Relaxed structures from a DFT study of F on O's site next to a vacancy of N in Si2N2O (Cmc21)

They can include metastable forms and reference structures, such as a clean host or a free molecule. Learned potentials proposed many of the starting structures, and made any amorphous part.

A periodic cell (FN63O31Si64, charge -1, net moment 1 μB), relaxed in HSE06:
159
Lattice="-4.4433 -8.2584 -9.7141 4.4433 8.2584 -9.7141 13.33 2.7528 0" pbc="T T T"
N 6.424 2.104 -17.818
N 1.953 -0.702 -17.731
N 11.375 2.072 -17.749
O 8.872 1.123 -17.239
O 13.335 3.889 -17.231
Si 1.582 0.816 -16.996
Si 7.288 0.833 -17.019
Si 10.449 0.83 -16.994
Si 11.76 3.578 -16.99
N 6.4 3.435 -15.37
N 2.416 -2.119 -15.252
N 1.953 0.677 -15.33
N 6.898 0.674 -15.348
N 10.815 0.678 -15.321
N 2.495 3.438 -15.34
N 11.36 3.428 -15.325
O -0.022 -1.114 -14.771
O 8.843 -1.134 -14.778
O 4.431 1.63 -14.8
O 8.873 4.377 -14.82
Si 7.256 -0.836 -14.555
Si 10.424 -0.83 -14.562
Si 2.853 1.931 -14.568
Si 6.007 1.937 -14.586
Si 11.734 1.923 -14.559
Si 7.296 4.685 -14.593
Si 10.447 4.676 -14.573
Si 1.563 -0.819 -14.524
N 6.428 -3.435 -12.881
N 6.828 -0.684 -12.9
N 10.826 -0.685 -12.897
N 1.977 -0.645 -12.893
N 2.445 2.118 -12.912
N 6.401 2.091 -12.917
N 11.33 2.071 -12.894
N 6.922 4.831 -12.917
N 10.812 4.811 -12.897
N 15.286 7.602 -12.905
O 0.02 -4.318 -12.43
O 8.846 1.085 -12.365
O 4.44 3.899 -12.367
O 13.304 3.891 -12.405
O 8.887 6.648 -12.379
Si 1.624 -4.646 -12.313
Si -1.547 -4.667 -12.158
Si 1.558 0.845 -12.153
Si 5.871 -1.958 -12.121
Si 3.401 -1.511 -12.146
Si 7.255 0.807 -12.142
Si 10.429 0.816 -12.136
Si 2.859 3.598 -12.142
Si 6.016 3.582 -12.142
Si 11.742 3.571 -12.143
Si 7.313 6.327 -12.146
Si 10.459 6.322 -12.144
F 4.137 -0.053 -11.804
N 2.021 -4.774 -10.603
N -1.946 -4.821 -10.486
N 6.976 -4.823 -10.457
N 6.403 -2.08 -10.456
N 2.659 -1.983 -10.545
N 1.886 0.739 -10.461
N 6.903 0.686 -10.461
N 10.846 0.683 -10.472
N 6.402 3.434 -10.471
N 11.393 3.428 -10.463
N 2.474 3.459 -10.473
N 6.941 6.178 -10.47
N 10.836 6.179 -10.472
N 11.378 8.939 -10.488
N 15.275 8.954 -10.467
O 0.029 -6.577 -9.986
O 4.482 -3.928 -9.958
O 0.037 -1.183 -9.974
O 8.886 -1.121 -9.958
O 4.422 1.687 -9.864
O 8.887 4.357 -9.94
O 4.458 7.108 -9.935
O 13.316 7.133 -9.924
Si 1.613 -6.269 -9.791
Si 2.916 -3.518 -9.813
Si 1.622 -0.822 -9.775
Si -1.551 -6.323 -9.724
Si 6.044 -3.582 -9.707
Si 7.304 -0.825 -9.721
Si 10.462 -0.826 -9.723
Si 6.005 1.94 -9.689
Si 11.796 1.913 -9.72
Si 2.837 1.953 -9.706
Si 7.311 4.675 -9.696
Si 10.462 4.67 -9.711
Si 6.035 7.421 -9.695
Si 11.735 7.437 -9.711
Si 14.893 7.448 -9.708
Si 16.213 10.184 -9.705
N -1.94 -6.195 -8.052
N 2.478 -3.404 -8.125
N 1.957 -0.659 -8.077
N 10.846 -0.686 -8.051
N 6.403 -3.436 -8.032
N 6.941 -0.683 -8.042
N 2.45 2.098 -8.037
N 6.41 2.081 -8.022
N 11.395 2.066 -8.048
N 6.921 4.817 -8.026
N 10.823 4.826 -8.039
N 11.331 7.579 -8.044
N 15.287 7.591 -8.039
O 0.006 -4.364 -7.545
O 4.444 -1.615 -7.516
O 8.898 1.137 -7.529
O 4.443 3.883 -7.483
O 13.306 3.895 -7.489
O 8.847 6.623 -7.457
Si -1.565 -4.684 -7.295
Si 1.591 -4.658 -7.338
Si 2.86 -1.916 -7.326
Si 6.019 -1.926 -7.288
Si 1.557 0.831 -7.297
Si 7.323 0.824 -7.288
Si 10.47 0.822 -7.294
Si 2.864 3.587 -7.273
Si 11.731 3.578 -7.275
Si 10.427 6.324 -7.268
Si 6.026 3.579 -7.23
Si 7.273 6.292 -7.206
N 2.464 -2.075 -5.649
N 6.397 -2.081 -5.614
N 1.946 0.68 -5.624
N 6.94 0.661 -5.621
N 10.841 0.678 -5.62
N 2.463 3.434 -5.606
N 6.402 3.435 -5.566
N 11.306 3.427 -5.614
N 10.793 6.164 -5.597
O 8.894 -1.153 -5.101
O -0.015 -1.112 -5.096
O 4.434 1.595 -5.139
Si 1.567 -0.824 -4.87
Si 7.321 -0.841 -4.863
Si 10.465 -0.826 -4.861
Si 2.87 1.923 -4.868
Si 6.012 1.909 -4.88
Si 11.737 1.935 -4.854
O 8.812 4.344 -4.868
Si 10.4 4.664 -4.805
Si 7.223 4.696 -4.562
N 1.963 -0.683 -3.198
N 6.955 -0.712 -3.188
N 6.351 2.002 -3.2
N 2.523 2.069 -3.186
N 11.386 2.082 -3.177
O 8.882 1.147 -2.676
O 13.361 3.887 -2.655
Si 1.604 0.823 -2.426
Si 7.31 0.806 -2.445
Si 10.458 0.843 -2.428
Si 11.783 3.59 -2.417
N 1.989 0.666 -0.752

A periodic cell (FN63O31Si64, charge -2), relaxed in HSE06:
159
Lattice="-4.4433 -8.2584 -9.7141 4.4433 8.2584 -9.7141 13.33 2.7528 0" pbc="T T T"
N 6.408 2.079 -17.755
N 1.942 -0.683 -17.749
N 11.359 2.073 -17.735
O 8.897 1.129 -17.201
O 13.292 3.866 -17.167
Si 1.539 0.813 -16.971
Si 7.325 0.829 -16.992
Si 10.486 0.842 -16.886
Si 11.711 3.544 -16.908
N 2.426 -2.075 -15.326
N 1.918 0.66 -15.305
N 6.911 0.677 -15.327
N 2.461 3.422 -15.339
N 6.353 3.43 -15.32
N 11.282 3.433 -15.262
N 10.853 0.725 -15.237
O 8.891 -1.162 -14.852
O 8.831 4.414 -14.866
O 4.405 1.608 -14.783
Si 7.331 -0.835 -14.591
Si 10.474 -0.797 -14.589
Si 5.984 1.915 -14.565
Si 7.274 4.682 -14.573
O -0.06 -1.136 -14.548
Si 1.525 -0.834 -14.497
Si 2.82 1.912 -14.537
Si 10.405 4.715 -14.549
Si 11.761 2.166 -14.056
N 2.5 -3.425 -12.887
N 6.419 -3.44 -12.923
N 10.773 -0.776 -12.897
N 2.032 -0.674 -12.873
N 6.962 -0.687 -12.912
N 2.416 2.065 -12.883
N 6.385 2.066 -12.9
N 6.908 4.826 -12.899
N 10.733 4.861 -12.908
N 15.295 7.594 -12.917
O -0.007 -4.365 -12.379
O 4.488 -1.643 -12.363
O 8.902 1.165 -12.411
O 4.419 3.859 -12.355
O 8.841 6.724 -12.373
Si 10.523 0.852 -12.309
Si 12.261 3.901 -12.31
Si -1.585 -4.704 -12.155
Si 7.342 0.831 -12.161
Si 10.424 6.353 -12.17
Si 1.57 -4.662 -12.139
Si 2.906 -1.915 -12.126
Si 6.06 -1.937 -12.146
Si 1.398 0.794 -12.099
Si 2.825 3.556 -12.138
Si 6 3.57 -12.138
F 12.95 5.431 -12.072
Si 7.294 6.333 -12.142
N 10.903 0.706 -10.58
N 11.548 3.495 -10.61
N -1.95 -4.84 -10.479
N 1.948 -4.815 -10.465
N 6.938 -4.836 -10.473
N 2.54 -2.073 -10.45
N 6.439 -2.091 -10.472
N 6.938 0.677 -10.489
N 2.472 3.444 -10.454
N 6.423 3.432 -10.476
N 6.938 6.174 -10.463
N 10.791 6.239 -10.483
N 15.287 8.942 -10.469
N 11.372 8.961 -10.478
N 1.989 0.669 -10.436
O 0.048 -1.185 -9.956
O 8.915 -1.093 -9.971
O 8.936 4.333 -9.984
O -0.008 -6.643 -9.918
O 4.46 -3.907 -9.928
O 4.456 1.647 -9.947
O 4.438 7.113 -9.931
O 13.321 7.167 -9.889
Si 10.501 -0.778 -9.781
Si 11.806 1.979 -9.838
Si 10.538 4.665 -9.824
Si -1.59 -6.338 -9.705
Si 1.571 -6.324 -9.708
Si 2.885 -3.582 -9.701
Si 6.039 -3.59 -9.695
Si 1.607 -0.825 -9.705
Si 7.338 -0.821 -9.726
Si 2.871 1.931 -9.712
Si 6.033 1.929 -9.724
Si 7.367 4.667 -9.723
Si 6.015 7.418 -9.704
Si 11.737 7.447 -9.722
Si 14.9 7.449 -9.677
Si 16.19 10.182 -9.683
N 6.94 -0.678 -8.058
N 10.865 -0.664 -8.092
N 6.416 2.076 -8.053
N 11.375 2.096 -8.137
N 10.862 4.838 -8.111
N 11.351 7.599 -8.051
N -1.996 -6.196 -8.039
N 2.483 -3.436 -8.032
N 6.407 -3.441 -8.025
N 1.956 -0.682 -8.025
N 2.507 2.078 -8.032
N 6.964 4.819 -8.049
N 15.303 7.6 -8.011
O 8.901 1.14 -7.553
O -0.017 -4.395 -7.531
O 4.44 -1.617 -7.532
O 4.462 3.893 -7.53
O 13.336 3.894 -7.512
O 8.875 6.638 -7.495
Si -1.599 -4.685 -7.297
Si 1.56 -4.684 -7.282
Si 2.867 -1.928 -7.277
Si 6.02 -1.927 -7.292
Si 1.582 0.833 -7.287
Si 7.33 0.828 -7.298
Si 10.486 0.844 -7.346
Si 2.882 3.59 -7.276
Si 6.033 3.581 -7.295
Si 11.751 3.584 -7.342
Si 7.297 6.331 -7.27
Si 10.46 6.324 -7.32
N 10.844 0.678 -5.659
N 11.342 3.426 -5.664
N 2.451 -2.07 -5.615
N 6.373 -2.041 -5.627
N 1.954 0.681 -5.611
N 6.951 0.701 -5.629
N 2.507 3.428 -5.61
N 6.4 3.438 -5.619
N 10.848 6.179 -5.642
O -0.023 -1.117 -5.115
O 8.873 -1.116 -5.092
O 4.455 1.603 -5.102
O 8.874 4.398 -5.091
Si 1.55 -0.819 -4.86
Si 7.292 -0.813 -4.86
Si 10.451 -0.821 -4.87
Si 2.879 1.925 -4.86
Si 6.025 1.933 -4.863
Si 11.731 1.933 -4.886
Si 10.459 4.683 -4.88
Si 7.295 4.694 -4.85
N 1.901 -0.701 -3.182
N 6.876 -0.627 -3.21
N 2.524 2.028 -3.181
N 6.402 2.1 -3.192
N 11.365 2.077 -3.206
O 8.885 1.141 -2.66
O 13.332 3.898 -2.656
Si 1.574 0.813 -2.427
Si 7.303 0.842 -2.435
Si 10.462 0.825 -2.426
Si 11.759 3.571 -2.432
N 1.953 0.664 -0.755

A periodic cell (FN63O31Si64, charge -1, net moment 1 μB), relaxed in DD-r2SCAN (31.1% exact exchange):
159
Lattice="-4.4162 -8.2106 -9.6588 4.4162 8.2106 -9.6588 13.2486 2.7369 0" pbc="T T T"
N 6.382 2.093 -17.715
N 1.936 -0.701 -17.626
N 11.313 2.059 -17.643
O 8.819 1.119 -17.142
O 13.256 3.869 -17.133
Si 1.574 0.811 -16.896
Si 7.245 0.83 -16.921
Si 10.386 0.827 -16.895
Si 11.692 3.558 -16.89
N 6.861 0.673 -15.258
N 6.357 3.418 -15.279
N 2.405 -2.108 -15.162
N 1.938 0.674 -15.238
N 10.745 0.676 -15.229
N 2.486 3.42 -15.249
N 11.297 3.41 -15.233
O -0.02 -1.109 -14.684
O 8.789 -1.129 -14.692
O 4.404 1.619 -14.714
O 8.82 4.35 -14.736
Si 7.211 -0.832 -14.47
Si 10.36 -0.826 -14.476
Si 2.837 1.92 -14.482
Si 5.971 1.926 -14.501
Si 11.663 1.912 -14.473
Si 10.383 4.648 -14.487
Si 7.253 4.658 -14.508
Si 1.555 -0.816 -14.436
N 6.382 -3.417 -12.803
N 6.787 -0.682 -12.824
N 10.757 -0.683 -12.82
N 1.968 -0.64 -12.815
N 2.434 2.106 -12.835
N 6.358 2.078 -12.841
N 11.264 2.058 -12.817
N 6.886 4.802 -12.839
N 10.742 4.783 -12.819
N 15.188 7.558 -12.828
O 0.022 -4.29 -12.36
O 8.792 1.077 -12.295
O 4.413 3.879 -12.298
O 13.224 3.868 -12.337
O 8.834 6.614 -12.311
Si 1.616 -4.614 -12.243
Si -1.534 -4.639 -12.086
Si 3.392 -1.489 -12.069
Si 1.549 0.843 -12.081
Si 7.21 0.802 -12.071
Si 10.364 0.812 -12.064
Si 2.843 3.579 -12.071
Si 5.979 3.563 -12.071
Si 11.671 3.552 -12.072
Si 7.27 6.292 -12.075
Si 10.395 6.287 -12.073
Si 5.835 -1.946 -12.047
F 4.108 -0.032 -11.735
N 2.008 -4.741 -10.542
N 2.655 -1.964 -10.478
N -1.928 -4.791 -10.422
N 6.941 -4.793 -10.393
N 6.364 -2.068 -10.391
N 1.87 0.739 -10.398
N 6.864 0.682 -10.399
N 10.777 0.681 -10.408
N 2.465 3.443 -10.41
N 6.359 3.417 -10.408
N 11.332 3.411 -10.4
N 6.906 6.144 -10.407
N 10.765 6.147 -10.409
N 11.315 8.892 -10.426
N 15.177 8.906 -10.404
O 0.032 -6.538 -9.931
O 4.458 -3.908 -9.898
O 0.039 -1.178 -9.918
O 8.834 -1.114 -9.902
O 8.834 4.33 -9.886
O 4.432 7.064 -9.879
O 13.234 7.091 -9.869
Si 2.903 -3.495 -9.755
O 4.395 1.676 -9.808
Si -1.538 -6.287 -9.666
Si 1.605 -6.23 -9.735
Si 1.614 -0.815 -9.717
Si 7.262 -0.821 -9.663
Si 10.4 -0.821 -9.665
Si 11.727 1.902 -9.663
Si 10.399 4.643 -9.654
Si 11.665 7.395 -9.654
Si 14.801 7.406 -9.65
Si 6.01 -3.563 -9.648
Si 2.821 1.943 -9.649
Si 5.968 1.927 -9.633
Si 7.269 4.647 -9.639
Si 5.999 7.377 -9.637
Si 16.117 10.125 -9.647
N 2.469 -3.383 -8.075
N -1.921 -6.162 -8.002
N 6.362 -3.418 -7.981
N 1.942 -0.656 -8.027
N 6.907 -0.681 -7.992
N 10.776 -0.684 -8.001
N 2.439 2.086 -7.987
N 6.367 2.066 -7.974
N 11.333 2.053 -7.999
N 6.886 4.786 -7.978
N 10.752 4.797 -7.99
N 11.266 7.535 -7.996
N 15.189 7.546 -7.99
O 0.007 -4.335 -7.503
O 4.419 -1.602 -7.474
O 8.845 1.133 -7.487
O 4.416 3.863 -7.444
O 13.225 3.876 -7.447
O 8.793 6.588 -7.415
Si -1.553 -4.656 -7.251
Si 1.582 -4.628 -7.295
Si 2.845 -1.902 -7.282
Si 1.547 0.828 -7.253
Si 10.407 0.818 -7.251
Si 5.983 -1.914 -7.243
Si 7.281 0.82 -7.244
Si 2.847 3.569 -7.23
Si 5.988 3.558 -7.19
Si 11.661 3.559 -7.231
Si 7.23 6.255 -7.163
Si 10.363 6.289 -7.226
N 2.455 -2.06 -5.613
N 6.354 -2.067 -5.578
N 1.928 0.679 -5.587
N 6.905 0.658 -5.586
N 10.771 0.677 -5.584
N 2.454 3.417 -5.57
N 11.242 3.409 -5.579
N 10.722 6.13 -5.563
N 6.357 3.413 -5.536
O -0.014 -1.107 -5.068
O 8.842 -1.149 -5.072
O 4.407 1.582 -5.112
Si 5.974 1.895 -4.851
Si 1.557 -0.819 -4.84
Si 7.279 -0.837 -4.833
Si 10.402 -0.821 -4.831
Si 2.853 1.912 -4.838
Si 11.666 1.924 -4.824
O 8.757 4.315 -4.843
Si 10.335 4.636 -4.776
Si 7.177 4.662 -4.539
N 1.946 -0.68 -3.175
N 6.919 -0.708 -3.166
N 6.308 1.992 -3.181
N 2.514 2.056 -3.164
N 11.322 2.07 -3.155
O 8.828 1.146 -2.663
O 13.281 3.87 -2.641
Si 1.595 0.82 -2.41
Si 7.267 0.805 -2.431
Si 10.394 0.841 -2.412
Si 11.713 3.572 -2.401
N 1.974 0.664 -0.744

A periodic cell (FN63O31Si64, charge -2), relaxed in DD-r2SCAN (31.1% exact exchange):
159
Lattice="-4.4162 -8.2106 -9.6588 4.4162 8.2106 -9.6588 13.2486 2.7369 0" pbc="T T T"
N 1.923 -0.679 -17.643
N 6.361 2.067 -17.648
N 11.293 2.06 -17.63
O 8.841 1.126 -17.107
O 13.208 3.847 -17.067
Si 1.526 0.811 -16.871
Si 7.279 0.827 -16.893
Si 10.418 0.838 -16.787
Si 11.637 3.523 -16.806
N 2.415 -2.059 -15.233
N 1.899 0.659 -15.213
N 6.873 0.677 -15.234
N 2.449 3.406 -15.247
N 6.307 3.413 -15.227
N 11.214 3.415 -15.169
N 10.776 0.718 -15.149
O 8.834 -1.161 -14.766
O 8.775 4.389 -14.779
O 4.376 1.598 -14.695
O -0.062 -1.13 -14.464
Si 7.285 -0.83 -14.505
Si 10.406 -0.793 -14.504
Si 2.801 1.901 -14.451
Si 5.945 1.904 -14.478
Si 7.228 4.656 -14.486
Si 10.338 4.688 -14.46
Si 1.512 -0.829 -14.412
Si 11.695 2.163 -13.963
N 2.487 -3.404 -12.808
N 6.372 -3.42 -12.843
N 10.701 -0.769 -12.82
N 2.01 -0.67 -12.793
N 6.923 -0.683 -12.832
N 2.4 2.053 -12.805
N 6.342 2.054 -12.821
N 6.867 4.798 -12.82
N 10.664 4.836 -12.829
N 15.195 7.551 -12.838
O -0.009 -4.334 -12.309
O 4.458 -1.627 -12.292
O 8.848 1.163 -12.34
O 4.389 3.836 -12.283
O 8.784 6.689 -12.303
Si 10.457 0.851 -12.237
Si 12.197 3.889 -12.231
Si -1.577 -4.673 -12.083
Si 1.557 -4.631 -12.066
Si 2.888 -1.9 -12.052
Si 6.02 -1.923 -12.073
Si 7.298 0.829 -12.088
Si 2.805 3.538 -12.064
Si 5.961 3.552 -12.065
Si 7.248 6.3 -12.069
Si 10.357 6.32 -12.096
Si 1.393 0.792 -12.021
F 12.865 5.417 -12.003
N 10.832 0.708 -10.517
N 11.486 3.482 -10.541
N -1.935 -4.807 -10.415
N 1.929 -4.782 -10.4
N 6.9 -4.805 -10.408
N 2.529 -2.058 -10.384
N 6.393 -2.075 -10.407
N 1.976 0.667 -10.369
N 6.9 0.677 -10.423
N 2.458 3.426 -10.389
N 6.379 3.417 -10.411
N 6.9 6.142 -10.398
N 10.719 6.208 -10.418
N 11.305 8.915 -10.413
N 15.187 8.894 -10.405
O -0.01 -6.604 -9.861
O 4.432 -3.886 -9.871
O 0.048 -1.178 -9.896
O 8.86 -1.084 -9.914
O 4.429 1.639 -9.89
O 8.882 4.308 -9.926
O 4.41 7.071 -9.875
Si 11.736 1.971 -9.778
Si 10.473 4.641 -9.765
O 13.237 7.124 -9.835
Si 7.293 -0.815 -9.666
Si 10.435 -0.77 -9.723
Si 2.855 1.921 -9.651
Si 5.995 1.92 -9.665
Si 7.323 4.641 -9.663
Si 11.664 7.406 -9.664
Si -1.582 -6.299 -9.647
Si 1.558 -6.286 -9.649
Si 2.867 -3.561 -9.642
Si 6.001 -3.569 -9.635
Si 1.597 -0.821 -9.643
Si 5.976 7.376 -9.646
Si 14.805 7.406 -9.619
Si 16.09 10.123 -9.624
N 11.309 2.085 -8.086
N 10.79 4.811 -8.059
N -1.982 -6.159 -7.988
N 2.471 -3.417 -7.98
N 6.361 -3.422 -7.973
N 1.939 -0.678 -7.972
N 6.902 -0.675 -8.006
N 10.793 -0.659 -8.042
N 2.497 2.065 -7.98
N 6.371 2.063 -8.002
N 6.926 4.791 -7.997
N 11.284 7.555 -8
N 15.202 7.554 -7.962
O -0.019 -4.366 -7.488
O 4.411 -1.605 -7.487
O 8.845 1.138 -7.51
O 4.433 3.875 -7.488
O 13.254 3.876 -7.468
O 8.818 6.605 -7.452
Si -1.591 -4.655 -7.253
Si 7.285 0.825 -7.252
Si 10.42 0.842 -7.301
Si 11.679 3.567 -7.296
Si 10.393 6.291 -7.274
Si 1.548 -4.655 -7.236
Si 2.849 -1.915 -7.23
Si 5.982 -1.915 -7.246
Si 1.571 0.831 -7.24
Si 2.864 3.572 -7.231
Si 5.994 3.563 -7.25
Si 7.252 6.297 -7.225
N 2.439 -2.055 -5.576
N 6.327 -2.025 -5.589
N 1.936 0.68 -5.572
N 6.913 0.701 -5.592
N 10.77 0.678 -5.622
N 2.496 3.41 -5.573
N 6.354 3.422 -5.582
N 11.275 3.41 -5.626
N 10.773 6.147 -5.604
O -0.025 -1.111 -5.085
O 8.816 -1.112 -5.06
O 4.426 1.591 -5.072
O 8.818 4.372 -5.062
Si 11.658 1.923 -4.854
Si 1.537 -0.814 -4.828
Si 7.247 -0.808 -4.827
Si 10.384 -0.815 -4.839
Si 2.861 1.914 -4.828
Si 5.986 1.923 -4.831
Si 7.248 4.668 -4.818
Si 10.392 4.658 -4.848
N 1.881 -0.696 -3.158
N 6.835 -0.621 -3.186
N 2.511 2.017 -3.158
N 6.356 2.089 -3.169
N 11.299 2.065 -3.183
O 8.829 1.138 -2.645
O 13.249 3.881 -2.642
Si 1.562 0.812 -2.409
Si 7.257 0.84 -2.418
Si 10.395 0.823 -2.409
Si 11.686 3.553 -2.415
N 1.933 0.665 -0.746

A periodic cell (FN63O31Si64, charge -1, net moment 1 μB), relaxed in r2SCAN:
159
Lattice="-4.4423 -8.2515 -9.7119 4.4423 8.2515 -9.7119 13.327 2.7505 0" pbc="T T T"
N 6.41 2.099 -17.806
N 1.94 -0.703 -17.722
N 11.387 2.068 -17.737
O 8.871 1.143 -17.244
O 13.333 3.907 -17.238
Si 1.58 0.819 -16.989
Si 7.29 0.835 -17.011
Si 10.446 0.833 -16.987
Si 11.762 3.578 -16.982
N 6.386 3.437 -15.359
N 1.94 0.683 -15.32
N 6.909 0.678 -15.337
N 10.801 0.682 -15.31
N 2.509 3.441 -15.33
N 11.372 3.43 -15.313
N 2.429 -2.111 -15.247
O 8.841 -1.152 -14.781
O -0.02 -1.132 -14.774
O 4.43 1.608 -14.804
O 8.872 4.353 -14.826
Si 10.42 -0.832 -14.555
Si 2.855 1.929 -14.561
Si 6.003 1.934 -14.579
Si 11.734 1.92 -14.551
Si 7.298 4.679 -14.586
Si 10.443 4.67 -14.565
Si 1.562 -0.82 -14.518
Si 7.256 -0.837 -14.548
N 6.416 -3.436 -12.871
N 6.833 -0.687 -12.891
N 10.812 -0.688 -12.887
N 1.974 -0.648 -12.884
N 2.456 2.115 -12.903
N 6.386 2.087 -12.907
N 11.338 2.067 -12.884
N 6.935 4.824 -12.906
N 10.799 4.805 -12.887
N 15.268 7.593 -12.895
O 0.02 -4.296 -12.433
O 8.843 1.1 -12.371
O 4.439 3.918 -12.374
O 13.303 3.903 -12.413
O 8.887 6.664 -12.387
Si 1.622 -4.638 -12.304
Si -1.543 -4.66 -12.151
Si 5.868 -1.956 -12.113
Si 3.412 -1.502 -12.142
Si 1.557 0.847 -12.148
Si 7.253 0.809 -12.136
Si 10.424 0.818 -12.129
Si 2.861 3.599 -12.136
Si 6.012 3.583 -12.135
Si 11.742 3.571 -12.137
Si 7.316 6.326 -12.14
Si 10.456 6.32 -12.138
F 4.141 -0.033 -11.81
N 2.009 -4.766 -10.591
N -1.934 -4.813 -10.476
N 2.674 -1.977 -10.536
N 1.878 0.742 -10.455
N 6.911 0.689 -10.452
N 10.833 0.687 -10.462
N 6.389 3.437 -10.462
N 11.406 3.429 -10.454
N 2.486 3.462 -10.464
N 6.955 6.177 -10.461
N 10.821 6.178 -10.463
N 11.389 8.936 -10.479
N 15.259 8.952 -10.458
N 6.99 -4.814 -10.447
N 6.391 -2.076 -10.445
O 0.03 -6.591 -9.993
O 4.484 -3.947 -9.963
O 0.04 -1.199 -9.982
O 8.884 -1.136 -9.967
O 4.421 1.669 -9.868
O 8.886 4.333 -9.949
O 4.458 7.082 -9.943
O 13.314 7.107 -9.932
Si 1.611 -6.267 -9.784
Si 2.921 -3.517 -9.807
Si 1.622 -0.823 -9.771
Si -1.547 -6.32 -9.718
Si 6.042 -3.582 -9.7
Si 7.305 -0.826 -9.714
Si 10.458 -0.827 -9.717
Si 6.002 1.937 -9.683
Si 11.798 1.91 -9.715
Si 2.839 1.951 -9.701
Si 7.314 4.669 -9.691
Si 10.459 4.664 -9.706
Si 6.032 7.413 -9.691
Si 11.736 7.429 -9.705
Si 14.887 7.441 -9.702
Si 16.214 10.174 -9.699
N 2.492 -3.403 -8.115
N 1.947 -0.662 -8.07
N -1.926 -6.193 -8.043
N 6.39 -3.437 -8.021
N 6.955 -0.685 -8.032
N 10.831 -0.689 -8.042
N 2.461 2.094 -8.029
N 6.399 2.077 -8.012
N 11.408 2.06 -8.04
N 6.935 4.809 -8.018
N 10.808 4.818 -8.031
N 11.343 7.569 -8.035
N 15.272 7.582 -8.031
O 0.007 -4.338 -7.554
O 4.446 -1.591 -7.524
O 8.897 1.157 -7.537
O 4.443 3.9 -7.492
O 13.304 3.912 -7.499
O 8.846 6.641 -7.468
Si -1.56 -4.676 -7.29
Si 1.589 -4.65 -7.333
Si 2.864 -1.91 -7.321
Si 6.017 -1.921 -7.282
Si 1.555 0.833 -7.293
Si 7.326 0.827 -7.282
Si 10.467 0.825 -7.289
Si 2.867 3.588 -7.269
Si 11.733 3.578 -7.27
Si 10.423 6.322 -7.264
Si 6.023 3.581 -7.224
Si 7.276 6.291 -7.204
N 2.478 -2.069 -5.641
N 6.383 -2.074 -5.605
N 1.933 0.684 -5.616
N 6.954 0.666 -5.612
N 10.826 0.682 -5.612
N 2.475 3.436 -5.598
N 6.388 3.437 -5.558
N 11.319 3.428 -5.607
N 10.779 6.162 -5.591
O 8.894 -1.172 -5.11
O -0.013 -1.132 -5.104
O 4.434 1.574 -5.148
Si 1.565 -0.825 -4.866
Si 7.323 -0.841 -4.858
Si 10.461 -0.826 -4.857
Si 2.873 1.92 -4.864
Si 6.008 1.906 -4.875
O 8.811 4.319 -4.881
Si 11.738 1.931 -4.849
Si 10.397 4.657 -4.802
Si 7.227 4.694 -4.555
N 1.951 -0.685 -3.19
N 6.969 -0.714 -3.179
N 6.334 1.997 -3.192
N 2.536 2.065 -3.179
N 11.397 2.077 -3.17
O 8.88 1.17 -2.685
O 13.36 3.905 -2.665
Si 1.602 0.826 -2.423
Si 7.311 0.81 -2.441
Si 10.453 0.847 -2.424
Si 11.785 3.59 -2.414
N 1.976 0.67 -0.746
